Relaxed surfaces of Zn3WO6 (R3)

Miller indices refer to the conventional cell with roughly a = 5.2 Å, c = 13.8 Å. A slab's termination, or an adsorbate's site, needn't be the most stable one. Unless it was free, the lattice is the bulk crystal's, which may come from another functional.

A (11-20) slab (24 O, 4 W and 12 Zn atoms), relaxed in r2SCAN+rVV10 with the first 15 atoms held:
40
Lattice="5.4794 0 0 0.6183 7.5019 0 0 0 24.5302" pbc="T T F"
Zn 2.822 1.828 10.92
Zn 0.631 3.959 10.92
W 3.088 5.552 10.92
Zn 6.092 7.498 10.92
O 2.674 3.698 11.619
O 1.26 5.881 11.723
O 4.349 1.114 11.999
O 3.896 5.946 12.531
O 1.517 1.161 12.601
O 5.48 3.502 12.789
Zn 3.061 0.208 13.501
W 5.518 1.801 13.501
Zn 3.043 3.747 13.501
Zn 5.871 5.579 13.501
O 5.723 7.449 14.2
O 1.588 0.542 7.443
O 1.562 3.236 7.494
O 4.366 5.624 7.473
O 4.431 2.401 7.768
Zn 3.293 4.114 7.814
W 0.626 1.874 8.192
Zn 3.813 7.315 8.229
Zn 0.484 5.691 8.458
O 5.038 0.151 9.039
O 2.021 5.018 9.347
O 1.064 2.217 9.959
O 4.579 4.827 10.125
O 3.169 7.285 10.26
O 3.701 2.205 14.318
O 1.951 4.963 14.495
O 0.896 2.115 15.062
O 3.37 7.018 15.421
Zn 2.579 2.256 16.13
Zn 4.651 0.112 16.177
W 2.457 5.534 16.204
O 4.021 4.875 16.837
Zn 5.265 3.284 16.864
O 1.598 3.879 16.852
O 4.165 1.762 17.029
O 1.246 6.558 17.03

A (11-26) slab (72 O, 12 W and 36 Zn atoms), relaxed in r2SCAN+rVV10 with the first 44 atoms held:
120
Lattice="8.9391 0 0 -2.9797 13.8248 0 0 0 24.2774" pbc="T T F"
O 2.939 0.129 10.041
O 5.919 7.041 10.041
Zn 0 3.858 10.803
Zn 2.98 10.771 10.803
O 4.629 4.603 11.017
O -1.33 11.516 11.017
Zn 7.449 0.142 11.095
O 7.23 4.681 11.087
Zn 1.49 7.055 11.095
O 1.27 11.593 11.087
O 1.55 4.887 11.27
O 4.53 11.8 11.27
O 1.381 1.862 11.586
O 4.619 1.915 11.632
W 5.959 3.18 11.564
Zn 7.449 6.602 11.602
O -1.341 8.827 11.632
O 4.361 8.775 11.586
W 0 10.093 11.564
Zn 1.49 13.515 11.602
O 7.409 2.055 11.757
O 1.449 8.968 11.757
Zn 4.47 5.785 12.52
Zn -1.49 12.697 12.52
O 0.159 6.53 12.734
O 3.139 13.442 12.734
Zn 2.98 2.069 12.811
O 2.76 6.608 12.803
Zn 5.959 8.981 12.811
O 5.74 13.52 12.803
O 6.019 6.814 12.987
O 0.06 13.726 12.987
Zn 0 1.617 13.319
O 0.149 3.842 13.349
O 5.851 3.789 13.302
W 1.49 5.107 13.281
Zn 2.98 8.529 13.319
O -0.109 10.701 13.302
O 3.129 10.754 13.349
W 4.47 12.019 13.281
O 2.939 3.982 13.474
O 5.919 10.894 13.474
Zn 5.959 0.799 14.237
Zn 0 7.711 14.237
O 7.432 0.58 7.516
O 1.462 7.492 7.523
O 4.886 1.07 7.555
O 1.094 5.087 7.618
O -1.086 7.972 7.561
O 4.072 11.998 7.605
Zn 3.05 6.39 7.733
Zn 6.042 13.305 7.733
O 1.348 1.164 7.891
Zn 1.209 3.225 7.853
O 4.322 8.067 7.891
Zn 4.186 10.141 7.853
O 7.411 5.279 7.989
O 1.45 12.201 7.987
W -0.193 6.482 8.098
W 2.791 13.395 8.09
O 4.102 4.83 8.228
O -1.851 11.745 8.235
Zn 4.345 2.745 8.373
Zn -1.616 9.667 8.366
Zn 7.355 2.126 8.56
Zn 1.394 9.043 8.563
Zn 5.838 5.136 9.169
Zn -0.103 12.036 9.202
O 2.64 2.81 9.309
O 5.615 9.719 9.303
O 0.016 2.711 9.352
O 2.998 9.618 9.351
O 5.971 3.019 9.489
O -0.001 9.915 9.481
W 1.542 1.217 9.819
W 4.52 8.132 9.814
O 0.119 0.004 9.939
O -0.059 6.745 9.869
O 3.099 6.911 9.942
O 2.932 13.662 9.856
Zn 3.007 4.643 9.992
Zn 5.988 11.556 9.995
Zn 7.309 4.979 13.648
Zn 1.437 11.334 14.258
O 1.674 1.598 14.499
O 4.642 8.48 14.459
O 4.339 1.764 14.56
O -1.648 8.615 14.642
O 7.588 1.643 14.733
O 1.613 8.523 14.738
O 4.416 12.566 15.044
W 2.968 0.321 15.098
O 1.296 5.633 15.058
O -1.142 12.702 15.145
O 7.528 6.109 15.218
W 5.854 7.323 15.214
O 1.631 13.057 15.18
O 4.864 5.786 15.272
Zn -1.225 10.475 15.386
Zn 4.666 3.457 15.588
O 0.694 10.548 15.898
Zn -0.33 4.89 16.127
Zn 3.027 5.836 16.276
Zn 6.175 12.811 16.351
W 7.53 1.793 16.538
Zn 2.979 12.439 16.488
Zn 1.819 2.621 16.559
O 6.379 3.219 16.596
O 3.128 3.988 16.579
W 1.807 9.115 16.56
O 6.335 10.97 16.643
O 2.892 0.918 16.758
O 0.007 3.238 16.843
O 2.932 7.664 16.765
Zn 4.947 9.775 16.822
O 5.725 7.958 16.858
O 6.392 0.475 17.03
O 0.082 0.761 17.005
O 3.145 10.493 16.971
O 0.617 8.621 17.681

A (20-25) slab (36 O, 6 W and 18 Zn atoms), relaxed in r2SCAN+rVV10 with the first 23 atoms held:
60
Lattice="5.161 0 0 -2.5805 11.8353 0 0 0 24.9685" pbc="T T F"
Zn 0 2.613 10.589
O 1.079 9.731 10.652
O 1.611 6.86 10.843
Zn 2.581 4.505 10.973
O 0.699 4.345 11.308
W 0 6.235 11.489
O 1.681 1.574 11.622
Zn 2.581 8.471 11.596
O -1.778 10.493 11.593
O -0.711 7.841 12.054
Zn 0 9.937 12.325
O 3.659 5.22 12.389
O 4.191 2.349 12.58
Zn 2.581 11.83 12.71
O 0.699 11.669 13.045
W 2.581 1.724 13.226
Zn 0 3.96 13.332
O 0.803 5.982 13.329
O 1.681 8.898 13.359
O 1.869 3.33 13.79
O 1.079 0.709 14.125
Zn 2.581 5.426 14.062
O -0.97 9.674 14.316
O 3.636 2.163 7.165
O 1.211 4.143 7.218
O 3.588 5.051 7.57
Zn 0.196 5.687 7.872
W 2.722 3.492 7.961
O 1.091 7.309 8.095
Zn -0.06 1.327 8.167
O 1.514 10.329 8.248
O -1.235 11.55 8.867
O 1.363 2.349 8.973
Zn 2.715 7.042 9
Zn 0.282 8.819 8.997
O -1.648 8.885 9.374
W 2.587 10.558 9.647
O 3.494 3.462 9.686
O 4.362 0.657 9.944
O -0.902 6.198 9.87
Zn 2.458 0.897 9.983
Zn 0.035 7.61 14.178
O 3.291 7.174 14.721
O 3.398 1.501 15.038
O 4.146 4.494 15.011
W 2.627 9.07 15.111
Zn -0.151 11.293 15.306
O 1.671 10.554 15.476
Zn -0.051 0.873 15.76
O 1.026 7.777 15.914
O 0.581 2.797 16.297
O 1.472 0.234 16.771
Zn 2.314 1.93 16.796
W -0.52 4.179 16.759
Zn 2.029 6.361 16.757
O -1.846 8.897 16.787
Zn -0.562 7.53 16.931
O 3.732 5.92 17.308
O 0.885 5.06 17.502
O 3.427 3.218 17.661

A (11-20) slab (36 O, 6 W and 18 Zn atoms), relaxed in r2SCAN+rVV10 with the first 23 atoms held:
60
Lattice="5.4794 0 0 0.6183 7.5019 0 0 0 29.6912" pbc="T T F"
O 4.349 1.114 11.999
O 3.896 5.946 12.531
O 1.517 1.161 12.601
O 5.48 3.502 12.789
Zn 3.061 0.208 13.501
W 5.518 1.801 13.501
Zn 3.043 3.747 13.501
Zn 5.871 5.579 13.501
O 5.723 7.449 14.2
O 3.691 2.13 14.304
O 1.918 4.865 14.58
O 0.847 2.195 15.112
O 4.566 4.912 15.182
O 3.049 7.253 15.37
Zn 2.822 1.828 16.081
Zn 0.631 3.959 16.081
W 3.088 5.552 16.081
Zn 6.092 7.498 16.081
O 2.674 3.698 16.78
O 1.26 5.881 16.884
O 4.349 1.114 17.16
O 3.896 5.946 17.692
O 1.517 1.161 17.762
O 1.67 0.587 7.405
O 4.395 5.568 7.432
O 1.551 3.273 7.494
O 4.459 2.366 7.714
Zn 3.324 4.061 7.765
Zn 3.872 7.297 8.134
W 0.653 1.865 8.173
Zn 0.52 5.593 8.399
O 5.091 0.09 8.924
O 2.092 5.042 9.314
O 1.033 2.193 9.944
O 4.656 4.832 10.141
O 3.284 7.295 10.222
Zn 5.901 7.414 10.812
W 3.137 5.572 10.862
Zn 0.715 3.951 10.97
Zn 2.715 1.742 11.055
O 2.671 3.674 11.591
O 1.298 5.925 11.684
O 5.643 3.513 18.017
Zn 5.748 5.648 18.547
Zn 2.391 3.446 18.629
W 5.376 1.762 18.705
Zn 2.835 0.11 18.799
O 5.591 7.438 19.405
O 3.684 2.308 19.459
O 1.824 4.996 19.664
O 0.881 2.027 20.234
O 3.267 7.021 20.672
Zn 4.548 0.039 21.392
Zn 2.473 2.178 21.364
W 2.331 5.474 21.375
Zn 5.148 3.267 22.006
O 1.491 3.827 22.026
O 3.904 4.829 21.998
O 4.083 1.724 22.193
O 1.129 6.496 22.224

A (11-26) slab (108 O, 18 W and 54 Zn atoms), relaxed in r2SCAN+rVV10 with the first 66 atoms held:
180
Lattice="8.9391 0 0 -2.9797 13.8248 0 0 0 29.4274" pbc="T T F"
O 4.619 1.915 11.632
O -1.341 8.827 11.632
O 7.409 2.055 11.757
O 1.449 8.968 11.757
Zn 4.47 5.785 12.52
Zn -1.49 12.697 12.52
O 0.159 6.53 12.734
O 3.139 13.442 12.734
Zn 2.98 2.069 12.811
O 2.76 6.608 12.803
Zn 5.959 8.981 12.811
O 5.74 13.52 12.803
O 6.019 6.814 12.987
O 0.06 13.726 12.987
Zn 0 1.617 13.319
O 0.149 3.842 13.349
O 5.851 3.789 13.302
W 1.49 5.107 13.281
Zn 2.98 8.529 13.319
O -0.109 10.701 13.302
O 3.129 10.754 13.349
W 4.47 12.019 13.281
O 2.939 3.982 13.474
O 5.919 10.894 13.474
Zn 5.959 0.799 14.237
Zn 0 7.711 14.237
O 1.649 1.544 14.451
O 4.25 1.622 14.52
Zn 7.449 3.996 14.528
O -1.709 8.534 14.52
O 4.629 8.457 14.451
Zn 1.49 10.908 14.528
O 7.509 1.828 14.704
O 1.55 8.74 14.704
W 2.98 0.121 14.998
Zn 4.47 3.543 15.036
O 1.381 5.716 15.019
W 5.959 7.034 14.998
Zn -1.49 10.456 15.036
O 4.361 12.628 15.019
O 4.619 5.768 15.066
O -1.341 12.681 15.066
O 7.409 5.909 15.191
O 1.449 12.821 15.191
Zn 1.49 2.726 15.953
Zn 4.47 9.638 15.953
O -0.219 3.549 16.237
O 6.119 3.471 16.167
Zn 2.98 5.922 16.245
O 0.159 10.383 16.167
O 2.76 10.461 16.237
Zn 5.959 12.835 16.245
O 3.04 3.755 16.42
O 6.019 10.667 16.42
O 2.871 0.73 16.736
W 7.449 2.048 16.714
O 5.851 7.642 16.736
W 1.49 8.96 16.714
O 6.109 0.782 16.782
Zn 0 5.47 16.752
O 0.149 7.695 16.782
Zn 2.98 12.382 16.752
O -0.041 0.923 16.907
O 2.939 7.835 16.907
Zn 5.959 4.652 17.67
Zn 0 11.565 17.67
O 7.425 0.63 7.54
O 1.465 7.543 7.539
O 4.854 1.049 7.551
O 1.19 5.147 7.619
O -1.105 7.963 7.55
O 4.171 12.059 7.619
Zn 3.021 6.355 7.743
Zn 6.001 13.267 7.742
O 1.325 1.161 7.89
Zn 1.211 3.301 7.928
O 4.306 8.075 7.89
Zn 4.191 10.212 7.926
O 7.51 5.245 7.951
O 1.552 12.156 7.951
W -0.16 6.519 8.105
W 2.821 13.431 8.106
O 4.139 4.828 8.247
O -1.819 11.74 8.247
Zn 4.357 2.752 8.333
Zn -1.602 9.665 8.333
Zn 7.402 2.165 8.609
Zn 1.443 9.077 8.609
Zn 5.925 5.094 9.113
Zn -0.034 12.007 9.112
O 2.673 2.784 9.289
O 5.653 9.697 9.29
O 0.052 2.742 9.404
O 3.032 9.656 9.403
O 5.952 3.018 9.472
O -0.006 9.93 9.473
W 1.554 1.182 9.773
W 4.535 8.096 9.773
O -0.045 6.778 9.872
O 3.096 6.906 9.946
O 2.936 13.689 9.873
O -2.864 13.817 9.947
O 2.921 0.026 10.006
Zn 3.025 4.621 9.999
O 5.9 6.939 10.007
Zn 6.005 11.534 9.999
Zn -0.018 3.77 11.005
Zn 2.962 10.684 11.003
O 4.621 4.57 11.085
O 7.213 4.669 11.081
O -1.338 11.482 11.086
O 1.253 11.583 11.082
Zn 7.472 0.146 11.151
Zn 1.512 7.057 11.151
O 1.561 4.879 11.275
O 4.541 11.79 11.278
O 1.412 1.898 11.516
O 4.391 8.812 11.516
W 5.925 3.202 11.555
Zn 7.426 6.596 11.553
W -0.034 10.114 11.553
Zn 1.466 13.51 11.552
O 1.663 5.364 17.847
Zn 4.536 0.86 18.001
Zn -1.459 7.833 17.983
O 4.531 12.236 17.955
O -1.73 12.385 17.959
O 4.246 5.445 18.051
O 7.514 5.74 18.155
O 1.625 12.438 18.243
Zn 1.427 0.551 18.425
O 7.278 2.695 18.408
W 3.021 3.927 18.445
Zn 4.473 7.486 18.413
O 1.449 9.561 18.442
O 4.557 9.629 18.53
W 6.013 10.842 18.463
O 1.557 2.727 18.553
O 4.361 2.744 18.561
O -1.537 9.73 18.579
Zn 2.918 10.788 18.809
Zn 1.205 6.521 19.25
Zn -0.13 3.356 19.378
O 3.103 0.34 19.575
Zn 4.401 13.204 19.647
O 6.047 7.383 19.666
O 5.768 0.483 19.846
O 2.967 7.252 19.845
O -0.25 7.605 19.758
O 0.031 0.447 19.887
O 2.894 4.395 20.238
O 5.865 11.465 20.16
O 6.258 4.652 20.295
O 0.061 5.073 20.329
W 7.311 6.138 20.3
W 1.313 13.05 20.402
O 0.352 11.493 20.507
O 3.009 11.824 20.538
Zn 6.27 2.257 20.686
Zn 0.13 9.241 20.81
O 8.151 2.567 21.05
Zn 4.609 4.59 21.408
Zn -1.524 11.621 21.478
Zn 1.369 4.327 21.605
W 2.986 7.375 21.638
Zn 3.295 10.332 21.593
W 0.249 1.023 21.662
O 1.872 8.961 21.735
O 4.84 2.786 21.826
Zn 6.179 8.502 21.779
O -1.399 9.776 21.818
Zn 3.372 1.684 22.02
O 7.223 6.739 21.954
O -1.565 13.456 21.972
O 1.181 13.699 22.04
O 1.59 2.405 22.13
O 4.425 6.355 22.083
O 4.329 8.845 22.087
O 1.772 6.199 22.231
O 7.903 0.505 22.672

A (20-25) slab (54 O, 9 W and 27 Zn atoms), relaxed in r2SCAN+rVV10 with the first 35 atoms held:
90
Lattice="5.161 0 0 -2.5805 11.8353 0 0 0 30.1783" pbc="T T F"
O -0.711 7.841 12.054
Zn 0 9.937 12.325
O 3.659 5.22 12.389
O 4.191 2.349 12.58
Zn 2.581 11.83 12.71
O 0.699 11.669 13.045
W 2.581 1.724 13.226
Zn 0 3.96 13.332
O 0.803 5.982 13.329
O 1.681 8.898 13.359
O 1.869 3.33 13.79
O 1.079 0.709 14.125
Zn 2.581 5.426 14.062
O -0.97 9.674 14.316
Zn 0 7.319 14.446
O 3.279 7.158 14.782
W 2.581 9.048 14.963
O 3.383 1.471 15.066
O -0.899 4.387 15.095
Zn 0 11.284 15.069
O 1.869 10.654 15.527
Zn 0 0.915 15.799
O 1.079 8.033 15.862
O 1.611 5.163 16.053
Zn 2.581 2.808 16.183
O 0.699 2.647 16.518
W 0 4.537 16.699
Zn 2.581 6.773 16.805
O -1.778 8.795 16.803
O -0.899 11.711 16.832
O -0.711 6.143 17.263
Zn 0 8.239 17.535
O 3.659 3.522 17.599
O 4.191 0.652 17.79
Zn 2.581 10.132 17.919
O 3.605 2.217 7.226
O 1.152 4.114 7.3
O 3.483 5.111 7.703
Zn 0.147 5.648 7.946
W 2.669 3.499 8.065
O 1.093 7.252 8.102
Zn -0.106 1.334 8.194
O 1.375 10.313 8.246
O -1.354 11.572 8.728
O 1.329 2.327 9.033
Zn 2.709 6.93 9.009
Zn 0.271 8.732 8.993
O -1.667 8.872 9.26
W 2.565 10.487 9.554
O 3.452 3.448 9.778
Zn 2.402 0.829 9.909
O -0.844 6.235 9.899
O 4.296 0.623 9.964
O 1.121 9.6 10.649
Zn -0.02 2.508 10.694
O 1.67 6.83 10.891
O 0.663 4.324 11.231
Zn 2.538 4.338 11.195
O -1.782 10.575 11.414
W 0.019 6.244 11.521
O 1.657 1.562 11.606
Zn 2.568 8.456 11.713
O 0.696 9.992 18.153
W 2.58 0.025 18.517
O 0.818 4.262 18.493
Zn -0.012 2.209 18.629
O 1.517 7.083 18.589
O 1.866 1.673 18.924
Zn 2.641 3.845 19.214
Zn 0.037 5.857 19.344
O -1.531 10.895 19.276
O -1.179 8.113 19.501
O 3.329 5.551 19.924
O 4.12 2.837 20.256
W 2.522 7.391 20.321
O 0.76 11.624 20.307
Zn -0.266 9.594 20.548
O 1.51 8.837 20.681
Zn 2.48 11.04 20.942
O 0.976 6 21.141
O 0.532 1.135 21.489
W 4.564 2.48 22.015
Zn -0.709 5.812 22.009
O 3.218 7.236 21.99
O -1.224 10.385 21.992
Zn 2.219 0.228 22.065
Zn 1.875 4.613 22.098
O 3.619 4.208 22.509
O 3.363 1.486 22.898
O 0.759 3.317 22.879

A (10-10) slab (42 O, 7 W and 21 Zn atoms), relaxed in r2SCAN+rVV10 with the first 30 atoms held:
70
Lattice="5.161 0 0 0 13.7952 0 0 0 26.6589" pbc="T T F"
O 0.803 4.255 11.62
O 4.191 11.101 11.731
Zn 2.581 3.362 11.84
O 4.45 6.503 11.799
Zn 2.581 7.281 11.84
W 2.581 10.209 11.84
Zn 2.581 13.788 11.84
O 1.079 8.854 11.9
O 4.262 1.905 11.989
O 0.699 13.452 11.999
O 3.383 8.854 13.11
O 1.611 1.905 13.221
W 0 1.012 13.329
Zn 0 4.591 13.329
Zn 0 7.961 13.329
O 1.869 11.101 13.289
Zn 0 11.879 13.329
O 3.659 13.452 13.389
O 3.279 4.255 13.489
O 1.681 6.503 13.479
O 0.803 13.452 14.6
O 4.191 6.503 14.711
O 4.45 1.905 14.779
Zn 2.581 2.682 14.819
W 2.581 5.61 14.819
Zn 2.581 9.19 14.819
Zn 2.581 12.559 14.819
O 1.079 4.255 14.879
O 0.699 8.854 14.979
O 4.262 11.101 14.968
O 1.385 1.365 7.355
Zn 4.971 0.191 7.605
O 3.268 13.136 7.639
O 3.975 1.832 8.58
W 2.427 0.897 8.728
O 0.944 13.136 8.92
O 0.862 4.365 9.018
Zn 2.585 5.022 9.042
Zn 2.525 11.937 8.993
O 4.03 6.242 9.053
O 3.338 13.431 10.149
O 1.664 1.758 10.153
Zn 5.04 2.591 10.172
O 1.366 6.751 10.208
W 0.008 5.498 10.284
O 3.675 4.064 10.378
O 1.674 11.037 10.439
Zn 5.064 8.356 10.531
O 3.312 8.92 10.532
Zn 5.11 12.526 10.479
O 3.433 4.368 15.999
Zn 0.009 7.351 16.13
Zn 5.067 3.289 16.204
O 1.783 6.525 16.3
O 1.562 11.164 16.342
Zn 0.004 13.647 16.308
O 1.587 2.036 16.435
O 3.675 8.752 16.351
W 5.145 10.264 16.43
O 3.261 13.674 16.42
Zn 2.285 8.121 17.364
O 0.64 8.871 17.649
O 4.212 11.106 17.692
O 4.085 2.285 17.759
Zn 2.684 12.276 17.787
W 2.559 1.322 17.856
O 1.108 13.51 17.872
O 3.428 0.007 19.041
Zn 5.142 0.771 19.096
O 1.511 1.966 19.172

A (10-10) slab (66 O, 11 W and 33 Zn atoms), relaxed in r2SCAN+rVV10 with the first 47 atoms held:
110
Lattice="5.161 0 0 0 13.7952 0 0 0 32.6183" pbc="T T F"
O 1.611 1.905 13.221
W 0 1.012 13.329
Zn 0 4.591 13.329
Zn 0 7.961 13.329
O 1.869 11.101 13.289
Zn 0 11.879 13.329
O 3.659 13.452 13.389
O 3.279 4.255 13.489
O 1.681 6.503 13.479
O 0.803 13.452 14.6
O 4.191 6.503 14.711
O 4.45 1.905 14.779
Zn 2.581 2.682 14.819
W 2.581 5.61 14.819
Zn 2.581 9.19 14.819
Zn 2.581 12.559 14.819
O 1.079 4.255 14.879
O 0.699 8.854 14.979
O 4.262 11.101 14.968
O 3.383 4.255 16.09
O 1.611 11.101 16.201
Zn 0 3.362 16.309
O 1.869 6.503 16.269
Zn 0 7.281 16.309
W 0 10.209 16.309
Zn 0 13.788 16.309
O 3.659 8.854 16.369
O 1.681 1.905 16.458
O 3.279 13.452 16.469
O 0.803 8.854 17.58
O 4.191 1.905 17.69
W 2.581 1.012 17.799
Zn 2.581 4.591 17.799
Zn 2.581 7.961 17.799
O 4.45 11.101 17.758
Zn 2.581 11.879 17.799
O 4.262 6.503 17.948
O 1.079 13.452 17.859
O 0.699 4.255 17.958
O 3.383 13.452 19.069
O 1.869 1.905 19.248
O 1.611 6.503 19.18
Zn 0 2.682 19.289
O 3.659 4.255 19.349
W 0 5.61 19.289
Zn 0 9.19 19.289
Zn 0 12.559 19.289
O 1.303 1.285 7.323
Zn 4.9 0.127 7.585
O 3.199 13.082 7.657
O 3.887 1.819 8.52
W 2.357 0.864 8.709
O 0.871 13.092 8.923
O 0.733 4.33 8.999
Zn 2.507 4.767 9.018
O 3.85 6.112 9.02
Zn 2.461 11.905 9.03
O 1.576 1.752 10.106
Zn 4.968 2.572 10.121
O 1.188 6.834 10.101
W 5.054 5.517 10.246
O 3.244 13.46 10.155
O 3.608 3.978 10.405
O 1.657 10.912 10.422
Zn 0.009 8.459 10.492
O 3.396 8.921 10.529
Zn 5.046 12.628 10.497
O 0.78 4.335 11.593
Zn 2.523 7.261 11.703
O 4.152 11.243 11.69
O 4.291 6.434 11.751
W 2.649 10.188 11.829
Zn 2.575 0.096 11.885
Zn 2.504 3.363 11.892
O 4.237 1.84 11.969
O 1.152 8.792 11.951
O 0.717 13.46 12.032
O 3.448 8.928 13.127
O 3.25 8.858 19.448
O 1.634 11.079 19.48
O 0.813 4.268 20.563
O 4.096 11.188 20.572
Zn 2.731 0.378 20.738
O 4.428 6.545 20.696
Zn 2.562 7.279 20.739
Zn 2.65 3.489 20.859
O 1.042 8.87 20.895
W 2.578 10.154 20.867
O 4.182 1.871 21.004
O 0.865 13.628 21.054
Zn 0.05 11.969 21.911
O 3.49 9.025 22.01
Zn 5.099 7.839 22.189
O 1.488 2.216 22.309
Zn 0.096 4.349 22.323
O 1.734 11.123 22.313
O 3.829 13.328 22.347
O 3.351 4.537 22.448
O 1.66 6.659 22.397
W 0.058 1.1 22.524
Zn 2.312 12.758 23.201
O 4.169 1.93 23.719
O 4.148 6.968 23.745
Zn 2.715 3.145 23.821
O 0.861 13.751 23.759
O 1.174 4.397 23.91
W 2.627 5.993 23.852
O 3.491 4.715 25.059
Zn 0.042 5.484 25.096
O 1.571 6.68 25.136
